Relaxed structures from a DFT study of these cases:
- the reaction Co(C2H5)* + Cl* + C2H6(g) → Co(C2H5)2* + HCl(g) at a top Co atom (originally bonded to 5 Cl) on CoCl2(10-14)
- the reaction Co(C2H5)2* → Co vacancy + Co(C2H5)2(g) at a top Co atom (originally bonded to 5 Cl) on CoCl2(10-14)
- the reaction Co* + 2 Cl* → Co vacancy + CoCl2(g) at a top Co atom (originally bonded to 5 Cl) on CoCl2(10-14)
- the reaction Co* + 2 Cl* + 2 C2H6(g) → Co vacancy + Co(C2H5)2(g) + 2 HCl(g) at a top Co atom (originally bonded to 5 Cl) on CoCl2(10-14)
- the etch reaction CoCl2(s) + 2 C2H6(g) → Co(C2H5)2(g) + 2 HCl(g) of bulk CoCl2 (R-3m)
- a top Co atom (originally bonded to 5 Cl) carrying 1 C2H5 (the surface has 1 Cl fewer) on CoCl2(10-14)
- a top Co atom (originally bonded to 5 Cl) carrying 2 C2H5 (the surface has 2 Cl fewer) on CoCl2(10-14)

They can include metastable forms and reference structures, such as a clean host or a free molecule. Learned potentials proposed many of the starting structures, and made any amorphous part.

A slab (4 C, 46 Cl, 24 Co and 10 H atoms, net moment 70 μB), relaxed in r2SCAN+rVV10 with the first 18 atoms held:
84
Lattice="12.6963 0 0 4.9352 11.6979 0 0 0 27.5" pbc="T T F"
Cl 12.586 0.162 6.004
Cl 2.826 2.115 6
Cl 5.766 4.064 6.002
Cl 8.706 6.013 6.003
Cl 11.646 7.96 6.004
Cl 14.584 9.909 6.005
Cl 7.898 0.851 6.411
Cl 10.836 2.801 6.411
Cl 13.774 4.753 6.413
Cl 4.016 6.702 6.414
Cl 6.955 8.65 6.414
Cl 9.894 10.598 6.411
Co 10.335 0.365 6.519
Co 13.272 2.317 6.518
Co 3.514 4.268 6.518
Co 6.454 6.216 6.52
Co 9.395 8.165 6.52
Co 12.332 10.114 6.519
Co 7.802 1.02 8.798
Co 10.738 2.975 8.829
Co 13.65 4.922 8.842
Co 6.834 8.803 8.822
Cl 12.215 10.325 8.85
Co 9.811 10.748 8.8
Cl 10.2 0.571 8.857
Cl 5.408 1.414 8.857
Cl 13.142 2.522 8.856
Cl 8.348 3.373 8.857
Cl 3.368 4.484 8.86
Cl 11.293 5.311 8.901
Cl 6.303 6.43 8.86
Co 3.902 6.859 8.852
Cl 14.237 7.273 8.919
Cl 9.243 8.372 8.85
Cl 4.442 9.213 8.94
Cl 7.413 11.153 8.868
Cl 7.728 1.114 11.229
Cl 11.743 7.819 11.244
Cl 9.795 10.836 11.225
Co 5.357 1.509 11.291
Cl 2.944 1.9 11.339
Cl 10.657 3.017 11.263
Co 8.284 3.471 11.289
Cl 5.848 3.884 11.286
Cl 13.613 4.984 11.301
Cl 8.82 5.816 11.33
Cl 3.852 6.96 11.333
Cl 6.786 8.885 11.273
Co 7.426 11.203 11.276
Co 11.234 5.404 11.424
Co 14.127 7.352 11.355
Co 4.387 9.311 11.386
Cl 4.998 11.695 11.361
Cl 14.745 9.697 11.653
H 10.82 0.539 13.284
H 13.398 11.466 13.423
Co 11.582 7.311 13.46
Co 5.82 4.195 13.605
Co 5.339 11.677 13.635
Cl 5.315 1.619 13.738
Co 3.002 2.124 13.667
Cl 8.106 3.541 13.729
Co 8.812 6.016 13.659
Cl 7.583 11.229 13.712
Cl 13.898 7.367 13.803
Cl 11.041 5.129 13.911
Cl 4.458 9.553 13.918
C 10.271 0.666 14.228
H 9.947 1.712 14.234
Cl 3.586 4.296 14.206
Cl 6.555 6.301 14.193
Cl 9.632 8.13 14.237
Co 14.696 9.565 14.28
C 14.036 11.41 14.306
Cl 13.487 2.074 14.44
H 10.95 0.55 15.08
H 13.435 11.571 15.201
C 14.653 9.517 16.208
H 3.649 8.135 16.254
H 14.776 7.358 16.466
H 13.601 9.56 16.503
H 15.154 10.427 16.549
C 15.35 8.257 16.686
H 15.483 8.308 17.773

A slab (4 C, 46 Cl, 24 Co and 10 H atoms, net moment 72 μB), relaxed in r2SCAN+rVV10 with the first 18 atoms held:
84
Lattice="12.6963 0 0 4.9352 11.6979 0 0 0 27.5" pbc="T T F"
Cl 12.586 0.162 6.004
Cl 2.826 2.115 6
Cl 5.766 4.064 6.002
Cl 8.706 6.013 6.003
Cl 11.646 7.96 6.004
Cl 14.584 9.909 6.005
Cl 7.898 0.851 6.411
Cl 10.836 2.801 6.411
Cl 13.774 4.753 6.413
Cl 4.016 6.702 6.414
Cl 6.955 8.65 6.414
Cl 9.894 10.598 6.411
Co 10.335 0.365 6.519
Co 13.272 2.317 6.518
Co 3.514 4.268 6.518
Co 6.454 6.216 6.52
Co 9.395 8.165 6.52
Co 12.332 10.114 6.519
Co 7.793 1.001 8.818
Cl 13.126 2.519 8.846
Co 10.725 2.958 8.803
Co 13.667 4.912 8.819
Co 3.919 6.865 8.843
Co 6.849 8.813 8.836
Co 9.79 10.754 8.829
Cl 10.19 0.569 8.854
Cl 5.413 1.41 8.866
Cl 8.339 3.36 8.869
Cl 3.379 4.481 8.852
Cl 11.279 5.314 8.873
Cl 6.323 6.429 8.856
Cl 14.241 7.267 8.94
Cl 9.258 8.374 8.86
Cl 4.471 9.207 8.913
Cl 12.197 10.318 8.859
Cl 7.41 11.155 8.898
Cl 10.647 3.033 11.235
Cl 13.595 4.94 11.236
Cl 7.723 1.103 11.271
Co 5.328 1.526 11.297
Cl 2.941 1.951 11.284
Co 8.265 3.466 11.304
Cl 5.883 3.91 11.287
Co 11.227 5.371 11.313
Cl 8.831 5.842 11.33
Cl 3.887 6.942 11.301
Cl 6.801 8.901 11.295
Cl 9.739 10.861 11.276
Cl 4.938 11.675 11.326
Co 14.195 7.297 11.407
Cl 11.778 7.746 11.387
Co 4.419 9.3 11.377
Co 7.344 11.258 11.36
Cl 14.735 9.712 11.453
H 10.67 1.693 13.594
Co 2.812 2.144 13.631
Co 5.776 4.141 13.626
H 12.543 9.663 13.562
Co 12.384 0.238 13.655
H 9.424 0.574 13.698
Cl 5.238 1.688 13.699
Cl 8.171 3.571 13.728
Cl 11.117 5.37 13.745
Co 8.79 6.053 13.67
Co 11.866 7.75 13.741
Cl 7.271 11.434 13.742
Cl 14.097 7.126 13.757
Co 14.891 10.346 13.761
Cl 4.383 9.483 13.852
C 10.427 0.767 14.137
Cl 13.287 2.368 14.178
Cl 3.545 4.308 14.169
Cl 6.553 6.275 14.193
Cl 9.67 8.147 14.304
C 13.038 9.954 14.522
H 7.373 0.302 14.639
H 13.151 9.091 15.19
C 12.25 11.064 15.197
H 11.186 10.825 15.302
C 10.305 1.034 15.637
H 9.51 1.752 15.862
H 11.234 1.441 16.041
H 10.085 0.12 16.197
H 12.642 11.256 16.197

A slab (4 C, 46 Cl, 24 Co and 10 H atoms, net moment 70 μB), relaxed in r2SCAN+rVV10 with the first 18 atoms held:
84
Lattice="12.6963 0 0 4.9352 11.6979 0 0 0 27.5" pbc="T T F"
Cl 12.586 0.162 6.004
Cl 2.826 2.115 6
Cl 5.766 4.064 6.002
Cl 8.706 6.013 6.003
Cl 11.646 7.96 6.004
Cl 14.584 9.909 6.005
Cl 7.898 0.851 6.411
Cl 10.836 2.801 6.411
Cl 13.774 4.753 6.413
Cl 4.016 6.702 6.414
Cl 6.955 8.65 6.414
Cl 9.894 10.598 6.411
Co 10.335 0.365 6.519
Co 13.272 2.317 6.518
Co 3.514 4.268 6.518
Co 6.454 6.216 6.52
Co 9.395 8.165 6.52
Co 12.332 10.114 6.519
Cl 10.199 0.574 8.85
Co 7.797 1.024 8.797
Co 10.732 2.969 8.83
Co 3.899 6.862 8.843
Co 6.842 8.796 8.821
Cl 12.206 10.326 8.847
Co 9.81 10.749 8.803
Cl 5.402 1.416 8.86
Cl 13.142 2.53 8.859
Cl 8.346 3.37 8.855
Cl 3.369 4.487 8.863
Co 13.654 4.922 8.853
Cl 11.289 5.304 8.909
Cl 6.3 6.426 8.861
Cl 14.23 7.269 8.9
Cl 9.246 8.369 8.854
Cl 4.458 9.215 8.902
Cl 7.417 11.151 8.874
Cl 7.725 1.114 11.225
Cl 9.796 10.836 11.233
Cl 0.06 0.011 11.343
Co 5.35 1.516 11.292
Cl 2.935 1.895 11.346
Cl 10.649 2.999 11.266
Co 8.284 3.47 11.298
Cl 5.849 3.882 11.302
Cl 13.613 5.03 11.323
Cl 8.805 5.805 11.32
Cl 3.835 6.988 11.329
Co 14.138 7.389 11.349
Cl 11.756 7.775 11.28
Cl 6.766 8.889 11.274
Co 4.37 9.329 11.347
Cl 14.706 9.767 11.349
Co 7.428 11.196 11.285
Co 11.178 5.393 11.401
H 12.059 9.747 13.373
Co 11.641 7.338 13.533
H 12.299 11.485 13.484
H 10.737 0.524 13.553
Co 5.85 4.198 13.621
Co 5.343 11.642 13.61
Cl 5.288 1.628 13.746
Co 2.982 2.156 13.666
Cl 8.149 3.514 13.742
Co 8.893 5.975 13.651
Co 14.385 10.142 13.719
Cl 7.568 11.178 13.72
Cl 4.222 9.631 13.841
Cl 11.158 5.118 13.882
Cl 13.944 7.679 13.851
C 12.507 10.543 13.984
H 9.112 0.94 14.061
Cl 3.594 4.311 14.201
Cl 6.606 6.287 14.173
C 9.94 0.264 14.269
Cl 9.645 8.078 14.279
Cl 13.464 2.033 14.433
C 12.04 10.531 15.417
H 10.946 10.594 15.452
C 10.382 0.353 15.715
H 12.324 9.618 15.947
H 16.189 11.43 15.931
H 10.644 1.387 15.969
H 12.427 11.387 15.973
H 9.589 0.05 16.402

A slab (4 C, 46 Cl, 24 Co and 10 H atoms, net moment 68 μB), relaxed in r2SCAN+rVV10 with the first 18 atoms held:
84
Lattice="12.6963 0 0 4.9352 11.6979 0 0 0 27.5" pbc="T T F"
Cl 12.586 0.162 6.004
Cl 2.826 2.115 6
Cl 5.766 4.064 6.002
Cl 8.706 6.013 6.003
Cl 11.646 7.96 6.004
Cl 14.584 9.909 6.005
Cl 7.898 0.851 6.411
Cl 10.836 2.801 6.411
Cl 13.774 4.753 6.413
Cl 4.016 6.702 6.414
Cl 6.955 8.65 6.414
Cl 9.894 10.598 6.411
Co 10.335 0.365 6.519
Co 13.272 2.317 6.518
Co 3.514 4.268 6.518
Co 6.454 6.216 6.52
Co 9.395 8.165 6.52
Co 12.332 10.114 6.519
Co 7.79 1.026 8.785
Co 10.737 2.982 8.831
Co 3.896 6.85 8.834
Co 6.859 8.788 8.812
Co 9.8 10.748 8.812
Cl 10.197 0.576 8.852
Cl 5.392 1.412 8.863
Cl 13.141 2.541 8.862
Cl 8.349 3.375 8.865
Cl 3.359 4.481 8.864
Co 13.65 4.938 8.864
Cl 11.295 5.322 8.93
Cl 6.304 6.412 8.856
Cl 14.23 7.291 8.928
Cl 9.263 8.364 8.852
Cl 4.464 9.202 8.868
Cl 12.203 10.323 8.851
Cl 7.412 11.147 8.884
Cl 7.713 1.094 11.197
Cl 6.82 8.853 11.244
Co 5.326 1.5 11.295
Cl 10.666 3.017 11.263
Co 8.29 3.457 11.306
Cl 5.861 3.861 11.344
Cl 13.619 5.066 11.348
Cl 3.84 6.948 11.3
Cl 11.778 7.83 11.329
Co 4.434 9.28 11.266
Cl 9.755 10.829 11.251
Co 7.381 11.202 11.316
Cl 2.922 1.898 11.362
Co 11.193 5.424 11.433
Cl 8.812 5.798 11.362
Co 14.151 7.42 11.388
Cl 4.982 11.642 11.359
Cl 14.795 9.774 11.544
H 10.335 0.634 12.857
H 8.098 0.217 13.509
Co 11.652 7.362 13.56
Cl 5.284 1.53 13.734
Co 2.848 2.008 13.703
Cl 8.205 3.405 13.732
Co 5.835 4.022 13.686
Co 8.907 5.929 13.693
Cl 4.526 9.277 13.746
Cl 7.35 11.249 13.747
Co 4.904 11.595 13.707
C 10.236 0.243 13.872
Cl 11.183 5.137 13.908
Cl 13.944 7.773 13.947
Co 15.149 9.981 13.983
H 13.546 10.434 14.187
C 13.771 11.574 14.235
Cl 13.264 2.045 14.321
Cl 3.563 4.144 14.265
Cl 6.618 6.111 14.274
Cl 9.64 8.056 14.32
H 10.705 0.894 14.611
H 8.553 0.139 15.252
C 15.364 9.852 15.92
H 15.738 8.832 16.035
H 17.278 10.872 16.166
H 14.349 9.895 16.325
H 10.938 0.167 16.601
C 16.271 10.849 16.604
H 16.416 10.571 17.654

A slab (4 C, 46 Cl, 24 Co and 10 H atoms, net moment 68 μB), relaxed in r2SCAN+rVV10 with the first 18 atoms held:
84
Lattice="12.6963 0 0 4.9352 11.6979 0 0 0 27.5" pbc="T T F"
Cl 12.586 0.162 6.004
Cl 2.826 2.115 6
Cl 5.766 4.064 6.002
Cl 8.706 6.013 6.003
Cl 11.646 7.96 6.004
Cl 14.584 9.909 6.005
Cl 7.898 0.851 6.411
Cl 10.836 2.801 6.411
Cl 13.774 4.753 6.413
Cl 4.016 6.702 6.414
Cl 6.955 8.65 6.414
Cl 9.894 10.598 6.411
Co 10.335 0.365 6.519
Co 13.272 2.317 6.518
Co 3.514 4.268 6.518
Co 6.454 6.216 6.52
Co 9.395 8.165 6.52
Co 12.332 10.114 6.519
Co 7.791 1.029 8.785
Co 10.746 2.979 8.828
Co 3.881 6.846 8.846
Co 6.847 8.789 8.81
Co 9.799 10.749 8.81
Cl 10.195 0.58 8.854
Cl 5.392 1.417 8.864
Cl 13.144 2.526 8.858
Cl 8.352 3.383 8.873
Cl 3.375 4.469 8.86
Co 13.668 4.929 8.86
Cl 11.305 5.32 8.92
Cl 6.302 6.416 8.858
Cl 14.223 7.27 8.949
Cl 9.257 8.369 8.85
Cl 4.451 9.199 8.875
Cl 12.204 10.334 8.852
Cl 7.408 11.148 8.882
Cl 7.711 1.115 11.205
Cl 6.813 8.855 11.243
Co 5.324 1.513 11.29
Cl 10.681 3.025 11.263
Co 8.305 3.469 11.304
Cl 5.869 3.879 11.345
Cl 13.649 4.992 11.329
Cl 3.828 6.943 11.311
Cl 11.749 7.859 11.271
Co 4.407 9.265 11.275
Cl 9.751 10.841 11.252
Co 7.376 11.201 11.31
Cl 4.972 11.629 11.348
Cl 2.922 1.901 11.354
Co 11.296 5.421 11.411
Cl 8.853 5.815 11.385
Co 14.098 7.374 11.46
Cl 14.795 9.781 11.612
H 10.436 0.702 13.102
H 8.186 0.04 13.394
Co 11.699 7.417 13.503
Cl 5.278 1.551 13.732
Co 2.811 2.013 13.691
Cl 8.198 3.44 13.731
Co 5.798 4.009 13.685
Co 8.837 5.949 13.715
Cl 7.354 11.267 13.747
Co 4.902 11.579 13.681
Cl 4.565 9.263 13.771
Cl 11.147 5.197 13.876
Cl 13.993 7.69 13.916
C 10.254 0.19 14.053
Co 15.185 9.925 14.058
C 13.761 11.481 14.234
Cl 13.219 2.038 14.293
Cl 3.527 4.146 14.256
Cl 6.578 6.108 14.309
Cl 9.648 8.08 14.264
H 13.586 10.331 14.303
H 10.653 0.739 14.907
H 8.4 0.099 15.185
C 15.486 9.924 15.994
H 3.632 7.919 16.125
H 16.416 10.481 16.153
H 14.672 10.504 16.439
H 14.63 8.014 16.587
C 15.58 8.546 16.612
H 15.875 8.643 17.664

A slab (4 C, 46 Cl, 24 Co and 10 H atoms, net moment 68 μB), relaxed in r2SCAN+rVV10 with the first 18 atoms held:
84
Lattice="12.6963 0 0 4.9352 11.6979 0 0 0 27.5" pbc="T T F"
Cl 12.586 0.162 6.004
Cl 2.826 2.115 6
Cl 5.766 4.064 6.002
Cl 8.706 6.013 6.003
Cl 11.646 7.96 6.004
Cl 14.584 9.909 6.005
Cl 7.898 0.851 6.411
Cl 10.836 2.801 6.411
Cl 13.774 4.753 6.413
Cl 4.016 6.702 6.414
Cl 6.955 8.65 6.414
Cl 9.894 10.598 6.411
Co 10.335 0.365 6.519
Co 13.272 2.317 6.518
Co 3.514 4.268 6.518
Co 6.454 6.216 6.52
Co 9.395 8.165 6.52
Co 12.332 10.114 6.519
Co 7.791 1.008 8.827
Co 10.734 2.951 8.827
Co 13.674 4.918 8.806
Co 3.916 6.868 8.82
Cl 14.212 7.298 8.75
Co 6.836 8.836 8.839
Co 9.774 10.763 8.837
Cl 10.194 0.571 8.859
Cl 5.418 1.41 8.877
Cl 13.137 2.542 8.859
Cl 8.354 3.362 8.882
Cl 3.371 4.492 8.853
Cl 11.287 5.306 8.894
Cl 6.305 6.438 8.86
Cl 9.248 8.378 8.854
Cl 4.439 9.209 8.896
Cl 12.202 10.326 8.858
Cl 7.403 11.161 8.891
Co 14.105 7.492 11.08
Cl 13.657 5.11 11.246
Cl 17.589 11.672 11.247
Cl 7.748 1.118 11.282
Co 5.346 1.493 11.326
Cl 2.961 1.934 11.282
Cl 10.678 3.051 11.282
Co 8.292 3.461 11.323
Cl 5.885 3.901 11.273
Co 11.269 5.372 11.343
Cl 8.844 5.856 11.286
Cl 3.771 6.966 11.271
Cl 11.743 7.803 11.289
Cl 6.777 8.898 11.285
Co 4.398 9.323 11.345
Cl 9.751 10.848 11.276
Co 7.316 11.298 11.381
Cl 14.656 9.648 11.649
H 10.238 0.141 13.508
Co 8.267 5.99 13.52
Co 11.272 7.761 13.544
Co 5.271 11.664 13.517
Co 2.623 1.936 13.59
Co 5.433 4.005 13.556
Cl 5.295 1.672 13.747
Cl 8.182 3.693 13.743
Cl 11.34 5.503 13.739
Cl 4.413 9.48 13.784
Cl 7.529 11.262 13.856
Cl 3.219 4.133 14.123
Cl 6.069 6.148 14.128
H 14.898 7.546 14.112
Co 14.803 9.498 14.141
Cl 13.089 2.106 14.201
Cl 9.115 7.977 14.238
Cl 12.528 9.376 14.4
H 7.964 0.474 14.476
C 14.935 11.408 14.494
C 8.833 0.429 15.133
H 15.819 11.493 15.139
C 15.046 7.475 15.239
H 3.296 6.941 15.314
H 9.118 1.459 15.371
H 14.218 6.838 15.55
C 15.056 8.831 15.894
H 13.461 11.65 16.066
H 16.008 9.128 16.328
H 14.222 9.037 16.561

A slab (4 C, 46 Cl, 24 Co and 10 H atoms, net moment 70 μB), relaxed in r2SCAN+rVV10 with the first 18 atoms held:
84
Lattice="12.6963 0 0 4.9352 11.6979 0 0 0 27.5" pbc="T T F"
Cl 12.586 0.162 6.004
Cl 2.826 2.115 6
Cl 5.766 4.064 6.002
Cl 8.706 6.013 6.003
Cl 11.646 7.96 6.004
Cl 14.584 9.909 6.005
Cl 7.898 0.851 6.411
Cl 10.836 2.801 6.411
Cl 13.774 4.753 6.413
Cl 4.016 6.702 6.414
Cl 6.955 8.65 6.414
Cl 9.894 10.598 6.411
Co 10.335 0.365 6.519
Co 13.272 2.317 6.518
Co 3.514 4.268 6.518
Co 6.454 6.216 6.52
Co 9.395 8.165 6.52
Co 12.332 10.114 6.519
Co 7.778 1.01 8.79
Cl 5.39 1.417 8.84
Co 10.732 2.932 8.806
Co 13.674 4.94 8.838
Co 6.862 8.803 8.827
Co 9.792 10.755 8.819
Cl 10.189 0.552 8.852
Cl 13.138 2.535 8.853
Cl 8.346 3.368 8.85
Cl 3.365 4.487 8.857
Cl 11.289 5.304 8.888
Cl 6.311 6.419 8.855
Co 3.901 6.866 8.86
Cl 9.279 8.365 8.851
Cl 4.471 9.196 8.937
Cl 12.2 10.318 8.858
Cl 7.416 11.146 8.887
Cl 14.23 7.297 9.003
Cl 7.685 1.112 11.202
Cl 10.644 2.967 11.227
Cl 6.884 8.861 11.25
Co 5.314 1.537 11.277
Cl 2.941 1.941 11.295
Co 8.266 3.444 11.284
Cl 5.883 3.917 11.284
Cl 13.606 4.994 11.296
Co 11.233 5.3 11.3
Cl 3.849 6.91 11.326
Cl 9.765 10.866 11.262
Cl 8.856 5.811 11.356
Cl 11.74 7.742 11.418
Co 4.488 9.263 11.381
Co 7.375 11.235 11.353
Cl 5.012 11.641 11.389
Co 14.189 7.377 11.524
Cl 14.83 9.739 11.691
H 12.588 10.206 13.191
H 8.986 0.636 13.348
Co 2.733 2.093 13.628
Co 5.646 4.066 13.615
Cl 5.238 1.689 13.718
Cl 8.147 3.498 13.722
Cl 11.099 5.097 13.747
Co 8.674 5.849 13.702
Co 11.658 7.31 13.674
Cl 4.682 9.192 13.76
Cl 7.429 11.356 13.784
Co 4.976 11.607 13.79
Co 15.52 10.572 13.937
Cl 13.888 7.397 13.951
Cl 13.201 2.209 14.139
Cl 3.409 4.266 14.143
Cl 6.449 6.153 14.229
C 12.703 10.714 14.152
C 13.918 11.631 14.184
H 11.789 11.294 14.32
Cl 9.603 7.883 14.454
H 12.743 9.954 14.94
H 8.996 0.512 15.109
C 16.249 11.403 15.548
H 17.371 11.428 15.657
H 10.963 0.711 15.767
H 16.103 9.375 16.375
H 14.665 10.373 16.632
C 15.756 10.389 16.584
H 16.121 10.654 17.582

A slab (4 C, 46 Cl, 24 Co and 10 H atoms, net moment 70 μB), relaxed in r2SCAN+rVV10 with the first 18 atoms held:
84
Lattice="12.6963 0 0 4.9352 11.6979 0 0 0 27.5" pbc="T T F"
Cl 12.586 0.162 6.004
Cl 2.826 2.115 6
Cl 5.766 4.064 6.002
Cl 8.706 6.013 6.003
Cl 11.646 7.96 6.004
Cl 14.584 9.909 6.005
Cl 7.898 0.851 6.411
Cl 10.836 2.801 6.411
Cl 13.774 4.753 6.413
Cl 4.016 6.702 6.414
Cl 6.955 8.65 6.414
Cl 9.894 10.598 6.411
Co 10.335 0.365 6.519
Co 13.272 2.317 6.518
Co 3.514 4.268 6.518
Co 6.454 6.216 6.52
Co 9.395 8.165 6.52
Co 12.332 10.114 6.519
Co 7.796 1.025 8.796
Co 10.732 2.968 8.831
Co 3.9 6.864 8.844
Co 6.84 8.798 8.823
Cl 12.205 10.326 8.847
Co 9.808 10.751 8.802
Cl 10.198 0.574 8.85
Cl 5.402 1.417 8.859
Cl 13.143 2.531 8.859
Cl 8.346 3.372 8.853
Cl 3.369 4.487 8.864
Co 13.655 4.923 8.852
Cl 11.29 5.304 8.905
Cl 6.3 6.427 8.862
Cl 14.23 7.268 8.904
Cl 9.247 8.37 8.855
Cl 4.457 9.215 8.902
Cl 7.416 11.151 8.873
Cl 7.725 1.118 11.223
Cl 9.796 10.838 11.233
Cl 0.058 0.012 11.342
Co 5.35 1.517 11.292
Cl 2.936 1.896 11.345
Cl 10.649 2.998 11.265
Co 8.283 3.475 11.296
Cl 5.85 3.884 11.302
Cl 13.614 5.026 11.322
Cl 8.808 5.809 11.323
Cl 3.836 6.988 11.331
Cl 11.756 7.771 11.293
Cl 6.765 8.891 11.277
Co 4.367 9.331 11.346
Co 7.428 11.198 11.285
Co 11.182 5.385 11.385
Co 14.139 7.383 11.354
Cl 14.701 9.762 11.351
H 12.057 9.718 13.394
H 10.726 0.521 13.532
H 12.284 11.459 13.45
Co 5.846 4.196 13.621
Co 11.654 7.351 13.552
Co 5.344 11.643 13.606
Cl 5.29 1.63 13.745
Co 2.978 2.147 13.668
Cl 8.15 3.52 13.742
Co 8.886 5.976 13.659
Co 14.382 10.143 13.718
Cl 7.572 11.189 13.723
Cl 4.216 9.637 13.846
Cl 11.16 5.127 13.873
Cl 13.953 7.676 13.865
H 9.097 0.937 14.03
C 12.502 10.535 13.981
Cl 3.589 4.306 14.198
Cl 6.601 6.287 14.176
C 9.928 0.269 14.251
Cl 9.656 8.072 14.309
Cl 13.458 2.036 14.429
H 10.941 10.607 15.446
C 12.036 10.563 15.414
C 10.366 0.382 15.696
H 10.625 1.421 15.931
H 12.406 11.445 15.938
H 16.175 11.465 15.924
H 12.337 9.675 15.975
H 9.573 0.089 16.386

A molecule (4 C, 1 Co and 10 H atoms, net moment 3 μB), relaxed in r2SCAN+rVV10:
15
pbc="F F F"
Co 0.039 -0.705 1.36
C 1.753 -0.839 0.427
C 1.798 -0.087 -0.895
H 1.931 -1.913 0.291
H 2.504 -0.464 1.134
H 1.036 -0.445 -1.59
H 2.767 -0.198 -1.395
H 1.632 0.983 -0.755
C -1.713 0.092 1.009
C -1.834 0.739 -0.363
H -1.868 0.818 1.817
H -2.442 -0.716 1.144
H -1.094 1.529 -0.505
H -2.821 1.192 -0.515
H -1.688 0.012 -1.164

A molecule (4 C, 1 Co and 10 H atoms, net moment 1 μB), relaxed in r2SCAN+rVV10:
15
pbc="F F F"
Co -0.078 0.124 -0.156
C 0.315 0.729 1.6
C -0.187 1.941 0.888
H -0.314 0.349 2.402
H 1.364 0.743 1.888
H -0.484 1.731 -0.264
H 0.537 2.744 0.754
H -1.128 2.348 1.257
C 0.3 -1.726 -0.348
C -0.206 -1.304 -1.687
H 1.347 -2.018 -0.301
H -0.331 -2.415 0.208
H 0.513 -1.362 -2.503
H -0.496 -0.133 -1.743
H -1.152 -1.75 -1.995

A molecule (4 C, 1 Co and 10 H atoms, net moment 1 μB), relaxed in r2SCAN+rVV10:
15
pbc="F F F"
Co 0.297 0.592 -0.279
C -0.733 -0.365 -1.52
C 0.244 0.298 -2.451
H -0.663 -1.449 -1.445
H -1.77 -0.046 -1.61
H 0.905 -0.388 -2.98
H -0.202 1.001 -3.153
H 0.989 0.965 -1.87
C -0.021 0.568 1.536
C 0.204 -0.653 2.409
H -0.885 1.153 1.868
H 0.871 1.265 1.583
H 1.086 -1.219 2.102
H -0.652 -1.327 2.341
H 0.331 -0.397 3.467
